Relaxed crystal structures

CaCuPt2O6 (Cmmm), relaxed in r2SCAN+U:
{"group": "Cmmm", "cell": {"a": 7.171, "b": 10.12, "c": 3.188}, "sites": [["Cu", "2a", 0, 0, 0], ["Ca", "2b", 0.5, 0, 0], ["Pt", "4f", 0.25, 0.25, 0.5], ["O", "8p", 0.1997, 0.1294, 0], ["O", "4j", 0, 0.3381, 0.5]]}

NaCuPt2O6 (Cmmm), relaxed in r2SCAN+U:
{"group": "Cmmm", "cell": {"a": 7.101, "b": 10.212, "c": 3.109}, "sites": [["Cu", "2a", 0, 0, 0], ["Na", "2b", 0.5, 0, 0], ["Pt", "4f", 0.25, 0.25, 0.5], ["O", "8p", 0.198, 0.1293, 0], ["O", "4j", 0, 0.33, 0.5]]}

SrCuPt2O6 (Cmmm), relaxed in r2SCAN+U:
{"group": "Cmmm", "cell": {"a": 7.313, "b": 10.321, "c": 3.201}, "sites": [["Cu", "2a", 0, 0, 0], ["Sr", "2b", 0.5, 0, 0], ["Pt", "4f", 0.25, 0.25, 0.5], ["O", "8p", 0.1964, 0.1311, 0], ["O", "4j", 0, 0.3272, 0.5]]}

CuCdPt2O6 (Cmmm), relaxed in r2SCAN+U:
{"group": "Cmmm", "cell": {"a": 7.146, "b": 10.162, "c": 3.152}, "sites": [["Cu", "2a", 0, 0, 0], ["Cd", "2b", 0.5, 0, 0], ["Pt", "4f", 0.25, 0.25, 0.5], ["O", "8p", 0.1992, 0.1295, 0], ["O", "4j", 0, 0.339, 0.5]]}

CuPt2AuO6 (Cmmm), relaxed in r2SCAN+U:
{"group": "Cmmm", "cell": {"a": 7.278, "b": 10.519, "c": 3.121}, "sites": [["Au", "2a", 0, 0, 0], ["Cu", "2c", 0.5, 0, 0.5], ["Pt", "4f", 0.25, 0.25, 0.5], ["O", "8p", 0.2042, 0.1317, 0], ["O", "4j", 0, 0.3261, 0.5]]}

CuMgPt2O6 (Cmmm), relaxed in r2SCAN+U:
{"group": "Cmmm", "cell": {"a": 6.982, "b": 9.864, "c": 3.149}, "sites": [["Cu", "2a", 0, 0, 0], ["Mg", "2b", 0.5, 0, 0], ["Pt", "4f", 0.25, 0.25, 0.5], ["O", "8p", 0.2042, 0.1271, 0], ["O", "4j", 0, 0.3542, 0.5]]}

CaCuPt2O6 (Immm), relaxed in r2SCAN+U:
{"group": "Immm", "cell": {"a": 7.163, "b": 19.859, "c": 3.125}, "sites": [["Cu", "2a", 0, 0, 0], ["Cu", "2b", 0, 0.5, 0.5], ["Ca", "4g", 0, 0.2518, 0], ["Pt", "8n", 0.2511, 0.3771, 0], ["O", "8n", 0.2004, 0.0627, 0], ["O", "8n", 0.301, 0.1868, 0], ["O", "4g", 0, 0.4276, 0], ["O", "4h", 0, 0.1685, 0.5]]}

CaCuPt2O6 (C2/m), relaxed in r2SCAN+U:
{"group": "C2/m", "cell": {"a": 5.443, "b": 9.064, "c": 5.807, "beta": 111.35}, "sites": [["Cu", "2a", 0, 0, 0], ["Ca", "2d", 0, 0.5, 0.5], ["Pt", "4g", 0, 0.332, 0], ["O", "4i", 0.7088, 0, 0.2026], ["O", "8j", 0.2432, 0.1625, 0.1823]]}

CaCuPt2O6 (C2/m), relaxed in r2SCAN+U:
{"group": "C2/m", "cell": {"a": 19.747, "b": 7.188, "c": 3.132, "beta": 94.79}, "sites": [["Cu", "2a", 0, 0, 0], ["Cu", "2b", 0, 0.5, 0], ["Ca", "4i", 0.7484, 0, 0.7471], ["Pt", "8j", 0.1222, 0.2487, 0.6801], ["O", "8j", 0.0606, 0.2022, 0.1505], ["O", "8j", 0.1867, 0.2999, 0.2149], ["O", "4i", 0.5744, 0, 0.6367], ["O", "4i", 0.1675, 0, 0.7101]]}
